Relaxed structures from a DFT study of these cases:
- a C dangling bond (backed by three Si) with added NH2 near the interface of SiO2 on the polar faces of 4H-SiC
- a C dangling bond (backed by three Si) near the interface of SiO2 on the polar faces of 4H-SiC

They can include metastable forms and reference structures, such as a clean host or a free molecule. Learned potentials proposed many of the starting structures, and made any amorphous part.

A periodic cell (C91H9NO63Si120, charge +1, net moment 1 μB), relaxed in r2SCAN:
284
Lattice="11.0972 0 0 -0.4268 11.089 0 -0.8096 0.6209 25.9901" pbc="T T T"
C 4.05 4.629 0.505
C 4.923 1.623 0.636
C 3.16 7.605 0.627
C 10.843 0.11 0.744
C 7.951 1.034 0.737
C 1.83 2.408 0.683
C 0.951 5.309 0.732
C 6.151 6.853 0.692
C 8.267 9.021 0.691
C 2.32 10.54 0.737
C 10.002 3.047 0.782
C 7.021 3.882 0.777
C 9.167 6.066 0.814
C 0.174 8.286 0.794
C 5.296 9.804 0.768
Si 2.742 5.849 1.184
Si 3.682 2.913 1.255
Si 5.736 5.129 1.301
Si 4.869 8.074 1.328
Si 1.887 8.798 1.342
Si 7.024 10.311 1.267
Si 1.454 0.618 1.359
Si 6.595 2.17 1.359
Si 0.555 3.613 1.43
Si 8.722 4.318 1.394
Si -0.245 6.593 1.441
Si 7.841 7.32 1.357
Si 9.971 9.493 1.371
Si 4.032 11.026 1.359
Si 9.624 1.359 1.496
C 2.739 5.839 3.127
C 1.465 0.678 3.232
C 6.584 2.148 3.236
C 3.602 2.892 3.154
C 5.719 5.109 3.194
C 7.865 7.319 3.234
C 4.87 8.068 3.21
C 1.897 8.802 3.225
C 9.991 9.521 3.249
C 7.025 10.309 3.184
C 4.027 11.031 3.232
C 9.594 1.385 3.326
C 0.609 3.611 3.275
C 8.726 4.355 3.262
C -0.234 6.572 3.288
Si 5.309 3.388 3.849
Si 2.332 4.131 3.835
Si 4.44 6.341 3.829
Si 6.582 8.569 3.841
Si 6.164 0.423 3.865
Si 3.18 1.168 3.858
Si 0.198 1.891 3.923
Si 8.291 2.631 3.897
Si 10.428 4.851 3.906
Si 7.43 5.595 3.862
Si 1.485 7.072 3.858
Si 9.57 7.806 3.893
Si 3.6 9.301 3.866
Si 0.61 10.023 3.874
Si 8.716 10.748 3.9
C 5.303 3.38 5.741
C 2.337 4.125 5.735
C 7.435 5.596 5.747
C 4.446 6.343 5.728
C 1.485 7.074 5.747
C 6.582 8.565 5.736
C 6.162 0.416 5.752
C 3.177 1.172 5.753
C 0.195 1.896 5.791
C 8.29 2.631 5.771
C 10.435 4.85 5.774
C 9.577 7.809 5.77
C 3.601 9.303 5.756
C 0.615 10.033 5.765
C 8.716 10.755 5.776
Si 1.475 0.669 6.41
Si 9.572 1.394 6.394
Si 6.579 2.136 6.385
Si 3.605 2.891 6.395
Si 0.632 3.628 6.39
Si 8.719 4.361 6.384
Si 5.722 5.113 6.369
Si 2.756 5.846 6.391
Si -0.224 6.581 6.382
Si 7.857 7.329 6.372
Si 4.878 8.068 6.379
Si 1.901 8.8 6.394
Si 10.004 9.534 6.404
Si 7.008 10.277 6.403
Si 4.031 11.025 6.396
C 5.721 5.114 8.247
C 7.857 7.336 8.243
C 1.474 0.673 8.294
C 9.572 1.395 8.261
C 6.576 2.13 8.263
C 3.608 2.888 8.288
C 0.639 3.631 8.263
C 8.725 4.361 8.254
C 2.753 5.845 8.284
C -0.218 6.585 8.252
C 4.881 8.067 8.269
C 1.901 8.801 8.28
C 10.007 9.539 8.284
C 7.01 10.283 8.29
C 4.029 11.024 8.288
Si 6.987 3.861 8.849
Si 9.157 6.118 8.84
Si 7.87 0.921 8.926
Si 4.878 1.655 8.949
Si 1.905 2.404 8.935
Si 10.034 3.11 8.862
Si 4.028 4.612 8.928
Si 1.047 5.35 8.922
Si 6.159 6.835 8.9
Si 3.183 7.57 8.927
Si 0.193 8.305 8.912
Si 8.292 9.05 8.914
Si 5.304 9.787 8.931
Si 2.327 10.526 8.925
Si -0.669 11.269 8.919
C 10.047 3.1 10.721
C 6.981 3.853 10.697
C 9.158 6.124 10.686
C 7.875 0.927 10.833
C 1.904 2.414 10.838
C 4.034 4.614 10.832
C 1.048 5.348 10.829
C 6.162 6.834 10.794
C 3.189 7.573 10.83
C 0.19 8.3 10.8
C 8.293 9.05 10.806
C 5.306 9.788 10.833
C 2.324 10.528 10.811
C -0.671 11.279 10.808
C 4.877 1.655 10.874
Si 8.728 4.359 11.119
Si 1.469 0.68 11.424
Si 5.767 5.097 11.405
Si -0.261 6.566 11.414
Si 7.878 7.304 11.405
Si 1.893 8.804 11.435
Si 10.01 9.548 11.413
Si 9.584 1.431 11.467
Si 6.602 2.168 11.465
Si 3.598 2.906 11.513
Si 0.6 3.627 11.472
Si 2.761 5.849 11.47
Si 4.898 8.065 11.478
Si 7.017 10.284 11.455
Si 4.019 11.003 11.492
C 8.736 4.344 12.842
C 1.475 0.682 13.28
C 5.812 5.085 13.284
C -0.288 6.54 13.315
C 7.898 7.277 13.302
C 1.876 8.802 13.309
C 10.014 9.564 13.281
C 7.019 10.285 13.342
C 9.582 1.459 13.444
C 6.617 2.181 13.397
C 0.563 3.632 13.424
C 2.781 5.864 13.374
C 4.917 8.06 13.419
C 4.018 10.985 13.412
C 3.581 2.926 13.474
Si 7.633 5.444 13.818
Si 8.353 2.885 13.901
Si 10.193 4.799 13.871
Si 4.552 6.304 13.94
Si 1.419 7.078 13.915
Si 9.594 7.821 13.869
Si 0.616 10.051 13.905
Si 8.727 10.785 13.947
Si 6.167 0.433 13.979
Si 3.163 1.152 13.977
Si 0.225 1.88 14.009
Si 5.346 3.417 13.979
Si 6.66 8.533 13.983
Si 3.555 9.222 14.048
Si 2.246 4.2 14.058
C 8.716 4.413 15.167
H 1.259 7.152 15.363
O 9.536 7.957 15.5
O 6.056 0.438 15.596
O 2.961 1.034 15.609
O 5.51 3.629 15.611
O 4.792 6.17 15.571
O 6.987 8.576 15.617
O 0.672 10.22 15.552
O 8.733 10.533 15.58
O 0.432 1.668 15.67
O 2 4.485 15.676
O 3.332 8.95 15.666
Si 1.535 0.554 16.238
Si 8.486 9.022 16.15
H 8.696 4.455 16.253
Si 5.19 4.92 16.538
H 10.41 1.758 17.095
Si 2.406 5.141 17.11
O 2.449 6.757 17.112
Si 3.088 8.253 17.127
Si 6.227 0.757 17.156
O 7.453 1.798 17.316
O 3.886 4.576 17.431
O 6.285 5.29 17.665
O 8.759 8.981 17.719
O 1.658 0.428 17.841
O 4.892 1.466 17.761
O 4.549 8.189 17.804
O 6.087 10.419 17.884
O 10.024 1.543 17.957
O 2.101 9.115 18.081
O 1.504 4.588 18.338
Si 8.614 2.168 18.378
O 8.738 3.789 18.522
O 8.966 6.5 18.705
Si 5.587 9.077 18.651
Si 8.398 8.003 18.949
Si 1.491 10.337 18.948
O 6.787 8.075 19.062
Si 4.573 2.228 19.158
O 3.009 2.61 19.301
Si 5.897 5.053 19.262
O 5.504 3.497 19.43
Si 8.716 5.094 19.483
Si 1.896 3.711 19.654
H 4.848 5.948 19.739
O 0.08 10.022 19.663
O 8.168 1.468 19.773
O 4.867 9.564 20.004
O 7.245 5.245 20.144
O 0.546 3.004 20.212
O 2.515 10.685 20.18
O 4.987 1.176 20.309
O 9.055 8.601 20.289
O 9.82 4.888 20.646
Si 4.067 10.779 20.679
Si -0.997 9.708 20.819
O 2.442 4.672 20.881
Si 8.686 1.182 21.266
Si -0.509 3.616 21.287
O 9.276 11.009 21.317
O 9.531 2.494 21.732
O 1.03 6.714 21.748
O -0.236 9.047 22.097
O 7.376 0.934 22.208
Si 1.652 5.274 22.16
O 4.518 10.692 22.242
O 0.42 4.23 22.508
Si 0.163 7.642 22.752
Si 5.647 11.536 23.054
O 9.921 6.805 23.185
O 2.513 5.537 23.516
O 5.289 1.622 23.821
O 8.813 4.464 24.104
O 1.094 7.867 24.069
O 4.001 3.672 24.21
O 2.706 1.46 24.32
O 9.717 2.016 24.3
O 5.094 5.944 24.32
O 3.906 8.101 24.265
O 6.648 8.247 24.263
O 2.365 10.031 24.305
O 8.717 10.348 24.329
O 6.169 10.667 24.306
O 0.007 11.282 24.322
Si 9.528 5.906 24.455
H 1.383 2.602 24.623
Si 3.669 5.172 24.598
Si 4.113 2.18 24.735
Si 5.316 7.483 24.813
Si 2.415 8.487 24.763
Si 7.306 9.661 24.826
H 0.65 4.143 24.936
Si 1.513 11.239 24.884
Si 9.618 11.615 24.868
Si 8.773 3.12 25.042
O 7.426 2.147 25.337
N 0.98 3.246 25.299
O -0.149 5.709 25.283
O 8.494 6.776 25.351
H 6.246 4.493 25.673
H -0.658 8.852 25.689
H 4.456 10.432 25.664

A periodic cell (C91H9NO63Si120, charge +1, net moment 1 μB), relaxed in r2SCAN:
284
Lattice="11.0972 0 0 -0.4268 11.089 0 -0.8096 0.6209 25.9901" pbc="T T T"
C 4.058 4.641 0.495
C 4.928 1.634 0.639
C 3.158 7.622 0.626
C 10.833 0.107 0.747
C 7.944 1.036 0.742
C 1.903 2.402 0.684
C 0.961 5.294 0.717
C 6.15 6.862 0.692
C 8.265 9.025 0.694
C 2.311 10.568 0.734
C 10.002 3.04 0.781
C 7.024 3.887 0.775
C 9.173 6.065 0.809
C 0.175 8.286 0.794
C 5.29 9.814 0.77
Si 2.749 5.859 1.178
Si 3.666 2.922 1.255
Si 5.737 5.136 1.298
Si 4.868 8.084 1.33
Si 1.885 8.818 1.339
Si 7.019 10.315 1.27
Si 1.432 0.637 1.367
Si 6.589 2.175 1.359
Si 0.547 3.61 1.426
Si 8.722 4.321 1.396
Si -0.243 6.591 1.442
Si 7.842 7.323 1.354
Si 9.968 9.491 1.375
Si 4.027 11.043 1.358
Si 9.614 1.355 1.5
C 2.741 5.844 3.123
C 1.46 0.682 3.237
C 6.584 2.153 3.238
C 3.61 2.902 3.159
C 5.72 5.114 3.193
C 7.866 7.321 3.232
C 4.869 8.073 3.211
C 1.896 8.81 3.223
C 7.023 10.312 3.187
C 4.025 11.038 3.233
C 9.592 1.387 3.328
C 0.611 3.608 3.27
C 8.727 4.357 3.262
C -0.231 6.573 3.286
C 9.991 9.523 3.252
Si 2.337 4.133 3.832
Si 4.442 6.345 3.828
Si 6.581 8.572 3.841
Si 6.162 0.429 3.865
Si 3.179 1.178 3.856
Si 0.195 1.891 3.929
Si 8.288 2.633 3.898
Si 5.306 3.391 3.852
Si 10.428 4.853 3.904
Si 7.429 5.598 3.862
Si 1.488 7.077 3.855
Si 9.57 7.808 3.894
Si 3.599 9.308 3.866
Si 0.609 10.028 3.877
Si 8.714 10.749 3.902
C 5.305 3.383 5.744
C 2.336 4.128 5.733
C 7.435 5.598 5.747
C 4.446 6.346 5.727
C 1.486 7.077 5.745
C 6.583 8.567 5.736
C 6.162 0.419 5.753
C 3.176 1.176 5.753
C 0.194 1.899 5.794
C 8.29 2.634 5.772
C 10.436 4.852 5.773
C 9.578 7.81 5.77
C 3.601 9.306 5.756
C 0.615 10.036 5.767
C 8.716 10.757 5.778
Si 1.476 0.671 6.411
Si 9.571 1.397 6.396
Si 6.578 2.139 6.386
Si 3.606 2.895 6.394
Si 0.633 3.631 6.391
Si 8.719 4.363 6.383
Si 5.722 5.115 6.37
Si 2.756 5.849 6.39
Si -0.222 6.583 6.381
Si 7.857 7.331 6.372
Si 4.878 8.07 6.378
Si 1.901 8.803 6.394
Si 10.004 9.536 6.405
Si 7.007 10.28 6.404
Si 4.03 11.028 6.396
C 5.721 5.116 8.248
C 7.857 7.337 8.243
C 1.474 0.675 8.295
C 9.572 1.396 8.263
C 6.576 2.132 8.264
C 3.608 2.89 8.288
C 0.639 3.633 8.263
C 8.726 4.362 8.254
C 2.754 5.846 8.283
C -0.218 6.587 8.252
C 4.881 8.069 8.269
C 1.901 8.802 8.281
C 10.007 9.54 8.285
C 7.009 10.284 8.29
C 4.029 11.026 8.288
Si 6.987 3.863 8.85
Si 9.157 6.119 8.839
Si 7.869 0.923 8.927
Si 4.878 1.656 8.949
Si 1.905 2.406 8.936
Si 10.034 3.111 8.863
Si 4.029 4.614 8.928
Si 1.048 5.352 8.922
Si 6.159 6.837 8.9
Si 3.183 7.571 8.926
Si 0.193 8.306 8.912
Si 8.292 9.051 8.914
Si 5.304 9.789 8.931
Si 2.327 10.528 8.926
Si -0.669 11.271 8.919
C 10.047 3.101 10.721
C 6.981 3.854 10.698
C 9.158 6.125 10.686
C 7.875 0.928 10.834
C 1.904 2.415 10.838
C 4.034 4.615 10.832
C 1.048 5.348 10.829
C 6.162 6.835 10.794
C 3.189 7.573 10.83
C 0.19 8.301 10.8
C 8.293 9.051 10.806
C 5.306 9.789 10.833
C 2.323 10.529 10.811
C -0.671 11.28 10.808
C 4.877 1.656 10.875
Si 8.728 4.36 11.12
Si 1.469 0.68 11.424
Si 5.768 5.098 11.405
Si -0.261 6.567 11.414
Si 7.878 7.305 11.405
Si 1.893 8.805 11.434
Si 10.01 9.548 11.413
Si 9.584 1.431 11.468
Si 6.602 2.169 11.466
Si 3.598 2.906 11.513
Si 0.6 3.627 11.472
Si 2.761 5.85 11.47
Si 4.898 8.066 11.478
Si 7.017 10.284 11.455
Si 4.018 11.003 11.492
C 8.736 4.344 12.843
C 1.475 0.682 13.28
C 5.812 5.085 13.285
C -0.288 6.54 13.315
C 7.898 7.277 13.301
C 1.876 8.802 13.308
C 10.014 9.564 13.282
C 7.019 10.285 13.342
C 9.582 1.459 13.445
C 6.617 2.181 13.397
C 0.563 3.632 13.425
C 2.781 5.864 13.374
C 4.917 8.06 13.419
C 4.018 10.985 13.412
C 3.581 2.926 13.474
Si 7.633 5.444 13.818
Si 8.353 2.885 13.901
Si 10.193 4.799 13.871
Si 4.552 6.304 13.941
Si 1.418 7.078 13.915
Si 9.594 7.821 13.868
Si 0.616 10.05 13.905
Si 8.727 10.784 13.947
Si 6.167 0.432 13.979
Si 3.162 1.152 13.977
Si 0.224 1.879 14.01
Si 5.346 3.417 13.979
Si 6.66 8.533 13.983
Si 3.555 9.221 14.048
Si 2.246 4.2 14.058
C 8.716 4.413 15.168
H 1.259 7.152 15.363
O 9.536 7.956 15.5
O 6.055 0.432 15.595
O 2.961 1.034 15.61
O 5.51 3.627 15.611
O 4.791 6.168 15.571
O 6.987 8.574 15.617
O 0.672 10.219 15.552
O 8.732 10.531 15.581
O 0.432 1.667 15.671
O 1.999 4.483 15.677
O 3.331 8.947 15.666
Si 1.535 0.552 16.239
Si 8.486 9.02 16.151
H 8.696 4.455 16.254
Si 5.19 4.918 16.538
H 10.409 1.75 17.096
Si 2.405 5.138 17.111
O 2.446 6.754 17.112
Si 3.088 8.249 17.125
Si 6.227 0.748 17.155
O 7.452 1.79 17.315
O 3.885 4.574 17.431
O 6.284 5.285 17.665
O 8.759 8.974 17.719
O 4.892 1.454 17.762
O 4.55 8.181 17.801
O 1.23 11.513 17.841
O 6.09 10.409 17.881
O 10.023 1.533 17.957
O 2.102 9.112 18.08
O 1.505 4.583 18.34
Si 8.612 2.159 18.378
O 8.736 3.78 18.519
Si 5.587 9.069 18.649
O 8.964 6.49 18.701
Si 8.398 7.994 18.947
Si 1.491 10.333 18.948
O 6.787 8.067 19.062
Si 4.573 2.218 19.158
O 3.008 2.6 19.295
Si 5.895 5.045 19.262
O 5.503 3.488 19.427
Si 8.713 5.085 19.48
Si 1.896 3.7 19.652
H 4.846 5.939 19.741
O 0.079 10.015 19.661
O 8.167 1.459 19.774
O 4.864 9.557 19.998
O 7.243 5.237 20.143
O 0.544 2.993 20.204
O 2.514 10.679 20.181
O 4.986 1.169 20.311
O 9.057 8.587 20.288
O 9.817 4.876 20.642
Si 4.066 10.77 20.678
Si -0.996 9.695 20.817
O 2.444 4.653 20.884
Si 8.683 1.169 21.266
Si -0.512 3.603 21.28
O 9.271 10.994 21.316
O 9.533 2.478 21.733
O 1.05 6.701 21.755
O -0.23 9.033 22.092
O 7.374 0.925 22.211
Si 1.652 5.252 22.162
O 4.52 10.677 22.239
O 0.414 4.214 22.503
Si 0.18 7.634 22.752
Si 5.64 11.529 23.054
O 9.945 6.788 23.189
O 2.504 5.487 23.534
O 5.278 1.608 23.82
O 8.813 4.459 24.104
O 1.113 7.872 24.065
O 4.088 3.695 24.224
O 2.699 1.511 24.315
O 9.709 2.017 24.312
O 5.1 5.981 24.297
O 3.91 8.142 24.268
O 6.66 8.249 24.265
O 2.345 10.068 24.311
O 8.714 10.342 24.324
O 6.167 10.666 24.31
O -0.005 11.305 24.319
Si 9.551 5.89 24.459
Si 3.701 5.183 24.596
Si 4.111 2.193 24.735
H 0.265 2.759 24.719
H 1.415 3.997 24.833
Si 5.314 7.509 24.813
Si 2.416 8.524 24.764
Si 7.304 9.664 24.83
Si 1.506 11.298 24.877
Si 9.607 11.601 24.874
Si 8.747 3.123 25.046
O 7.413 2.144 25.336
N 0.957 3.226 25.302
O -0.129 5.699 25.291
O 8.515 6.77 25.349
H 6.246 4.497 25.671
H -0.658 8.853 25.689
H 4.451 10.443 25.667

A periodic cell (C91H9NO63Si120, charge +2), relaxed in HSE06:
284
Lattice="11.0972 0 0 -0.4268 11.089 0 -0.8096 0.6209 25.9901" pbc="T T T"
C 4.065 4.655 0.495
C 4.941 1.633 0.645
C 2.01 2.341 0.598
C 3.153 7.631 0.632
C 7.943 1.039 0.743
C 0.97 5.269 0.696
C 6.149 6.87 0.698
C 8.261 9.033 0.7
C 2.311 10.591 0.745
C 10.823 0.109 0.761
C 9.986 3.034 0.8
C 7.019 3.89 0.78
C 9.177 6.069 0.804
C 0.178 8.287 0.802
C 5.287 9.82 0.776
Si 2.759 5.867 1.192
Si 3.717 2.948 1.264
Si 5.74 5.15 1.308
Si 4.866 8.091 1.34
Si 7.014 10.319 1.284
Si 1.401 0.615 1.398
Si 6.595 2.178 1.376
Si 8.698 4.341 1.416
Si 7.838 7.332 1.36
Si 1.885 8.824 1.357
Si 9.957 9.488 1.39
Si 4.032 11.05 1.375
Si 9.6 1.345 1.525
Si 0.419 3.7 1.502
Si -0.256 6.604 1.461
C 2.738 5.848 3.122
C 1.455 0.69 3.246
C 6.583 2.157 3.245
C 3.608 2.907 3.154
C 5.718 5.118 3.196
C 7.866 7.324 3.234
C 4.866 8.078 3.215
C 1.894 8.816 3.23
C 7.021 10.316 3.192
C 4.024 11.043 3.24
C 9.586 1.388 3.343
C 0.614 3.601 3.287
C 8.723 4.362 3.271
C -0.229 6.572 3.294
C 9.988 9.525 3.259
Si 2.348 4.142 3.841
Si 4.442 6.351 3.837
Si 6.579 8.576 3.849
Si 6.161 0.431 3.877
Si 3.181 1.182 3.865
Si 8.282 2.635 3.913
Si 5.308 3.396 3.862
Si 10.409 4.869 3.929
Si 7.422 5.607 3.874
Si 1.491 7.083 3.867
Si 9.565 7.813 3.906
Si 3.6 9.312 3.877
Si 0.606 10.027 3.891
Si 8.707 10.747 3.917
Si 0.184 1.881 3.951
C 5.303 3.386 5.744
C 2.335 4.13 5.731
C 7.433 5.601 5.749
C 4.444 6.348 5.726
C 1.487 7.08 5.745
C 6.581 8.569 5.735
C 6.161 0.421 5.755
C 3.174 1.179 5.753
C 0.192 1.9 5.801
C 8.288 2.636 5.776
C 10.435 4.852 5.779
C 9.577 7.811 5.772
C 3.599 9.309 5.758
C 0.614 10.038 5.77
C 8.714 10.757 5.782
Si 1.476 0.672 6.419
Si 9.567 1.396 6.404
Si 6.575 2.14 6.393
Si 3.605 2.896 6.4
Si 0.635 3.631 6.399
Si 8.714 4.364 6.391
Si 5.719 5.117 6.374
Si 2.756 5.851 6.396
Si -0.221 6.588 6.388
Si 7.855 7.334 6.377
Si 4.877 8.072 6.383
Si 1.902 8.806 6.401
Si 10.002 9.537 6.413
Si 7.005 10.28 6.411
Si 4.029 11.03 6.402
C 5.719 5.118 8.243
C -0.217 6.587 8.248
C 7.856 7.339 8.238
C 1.474 0.676 8.293
C 9.57 1.396 8.26
C 6.574 2.131 8.261
C 3.607 2.891 8.284
C 0.64 3.633 8.259
C 8.726 4.363 8.252
C 2.753 5.847 8.279
C 4.88 8.07 8.264
C 1.901 8.803 8.277
C 10.007 9.541 8.283
C 7.008 10.285 8.288
C 4.028 11.027 8.285
Si 6.984 3.863 8.845
Si 9.157 6.122 8.835
Si 7.867 0.923 8.928
Si 1.905 2.406 8.937
Si 10.035 3.11 8.86
Si 4.028 4.614 8.928
Si 1.048 5.352 8.923
Si 6.158 6.838 8.899
Si 3.183 7.572 8.926
Si 0.193 8.307 8.912
Si 8.291 9.052 8.914
Si 5.302 9.789 8.932
Si 2.327 10.528 8.926
Si -0.669 11.271 8.919
Si 4.876 1.657 8.951
C 10.05 3.098 10.71
C 6.979 3.852 10.686
C 9.159 6.126 10.673
C 7.874 0.928 10.827
C 1.904 2.415 10.83
C 4.034 4.614 10.823
C 1.048 5.347 10.82
C 6.162 6.835 10.785
C 3.189 7.572 10.82
C 0.19 8.3 10.791
C 8.292 9.05 10.797
C 5.305 9.789 10.825
C 2.324 10.529 10.804
C -0.672 11.279 10.8
C 4.875 1.655 10.868
Si 8.729 4.359 11.099
Si 1.468 0.68 11.415
Si 5.768 5.098 11.395
Si -0.261 6.565 11.405
Si 7.878 7.304 11.395
Si 1.893 8.803 11.426
Si 10.01 9.547 11.402
Si 7.016 10.284 11.447
Si 9.583 1.431 11.463
Si 6.602 2.169 11.459
Si 3.597 2.906 11.508
Si 0.6 3.626 11.466
Si 2.761 5.848 11.461
Si 4.898 8.065 11.472
Si 4.018 11.002 11.488
C 8.737 4.341 12.818
C 1.474 0.681 13.265
C 5.816 5.085 13.268
C -0.287 6.535 13.298
C 7.899 7.272 13.283
C 1.876 8.799 13.294
C 10.014 9.561 13.265
C 7.018 10.283 13.328
C 9.58 1.456 13.43
C 6.618 2.181 13.382
C 0.561 3.63 13.411
C 2.783 5.862 13.358
C 4.918 8.058 13.405
C 4.018 10.983 13.403
C 3.58 2.925 13.46
Si 10.191 4.796 13.848
Si 7.636 5.439 13.795
Si 9.594 7.817 13.848
Si 8.353 2.885 13.878
Si 4.554 6.301 13.925
Si 1.419 7.074 13.899
Si 0.616 10.049 13.887
Si 8.727 10.778 13.932
Si 6.168 0.432 13.968
Si 3.16 1.151 13.964
Si 0.223 1.876 13.996
Si 5.347 3.418 13.963
Si 2.245 4.2 14.044
Si 6.663 8.529 13.964
Si 3.554 9.217 14.036
C 8.717 4.41 15.134
H 1.259 7.145 15.346
O 9.54 7.947 15.476
O 0.671 10.217 15.528
O 6.063 0.443 15.583
O 2.953 1.032 15.592
O 5.512 3.631 15.591
O 4.794 6.163 15.551
O 6.994 8.565 15.591
O 8.735 10.517 15.56
O 0.427 1.659 15.653
O 1.994 4.486 15.658
O 3.329 8.938 15.65
Si 8.49 9.007 16.126
Si 1.53 0.546 16.217
H 8.7 4.452 16.218
Si 5.186 4.915 16.519
Si 6.227 0.748 17.145
H 10.411 1.759 17.08
Si 2.404 5.139 17.091
O 2.443 6.752 17.089
Si 3.081 8.245 17.11
O 7.458 1.774 17.32
O 3.881 4.573 17.407
O 6.273 5.275 17.654
O 8.756 8.952 17.694
O 4.898 1.462 17.752
O 4.535 8.189 17.798
O 1.224 11.497 17.818
O 10.032 1.555 17.945
O 6.073 10.408 17.868
O 2.087 9.098 18.062
O 1.512 4.591 18.329
Si 8.618 2.162 18.368
O 8.724 3.782 18.509
Si 5.582 9.069 18.638
O 8.958 6.484 18.712
Si 8.392 7.989 18.931
Si 1.487 10.322 18.926
O 6.784 8.072 19.048
Si 4.566 2.219 19.144
Si 5.879 5.043 19.247
O 3.001 2.597 19.282
O 5.482 3.491 19.428
Si 8.694 5.077 19.476
Si 1.897 3.702 19.633
H 4.833 5.943 19.725
O 0.085 10.015 19.661
O 8.194 1.469 19.774
O 4.875 9.557 19.997
O 7.224 5.231 20.133
O 0.544 3.005 20.192
O 2.517 10.664 20.155
O 4.971 1.169 20.298
O 9.055 8.59 20.267
O 9.785 4.85 20.651
Si 4.063 10.768 20.655
Si -0.998 9.686 20.801
O 2.446 4.645 20.878
Si 8.696 1.159 21.259
Si -0.514 3.591 21.27
O 9.269 10.975 21.32
O 9.562 2.45 21.754
O 1.069 6.693 21.768
O -0.238 9.014 22.081
O 7.382 0.925 22.207
Si 1.655 5.234 22.15
O 4.515 10.685 22.222
O 0.413 4.208 22.495
Si 0.194 7.631 22.745
Si 5.641 11.526 23.029
O 9.972 6.776 23.21
O 2.497 5.444 23.543
O 5.282 1.596 23.822
O 8.797 4.464 24.136
O 1.119 7.877 24.067
O 2.693 1.538 24.339
O 4.122 3.7 24.254
O 5.1 5.996 24.3
O 3.909 8.152 24.283
O 6.67 8.249 24.29
O 2.343 10.081 24.331
O 8.71 10.364 24.347
O 6.162 10.662 24.293
O -0.004 11.324 24.342
O 9.738 2.048 24.36
Si 9.553 5.885 24.463
Si 3.712 5.188 24.589
Si 4.128 2.191 24.735
H 0.189 2.818 24.79
H 1.479 3.93 24.803
Si 5.313 7.521 24.818
Si 2.415 8.534 24.766
Si 7.297 9.677 24.832
Si 1.509 11.314 24.883
Si 9.607 11.611 24.888
Si 8.729 3.124 25.061
N 0.947 3.247 25.337
O -0.127 5.652 25.318
O 7.419 2.137 25.361
O 8.549 6.775 25.37
H 6.242 4.504 25.676
H -0.657 8.855 25.698
H 4.455 10.451 25.673
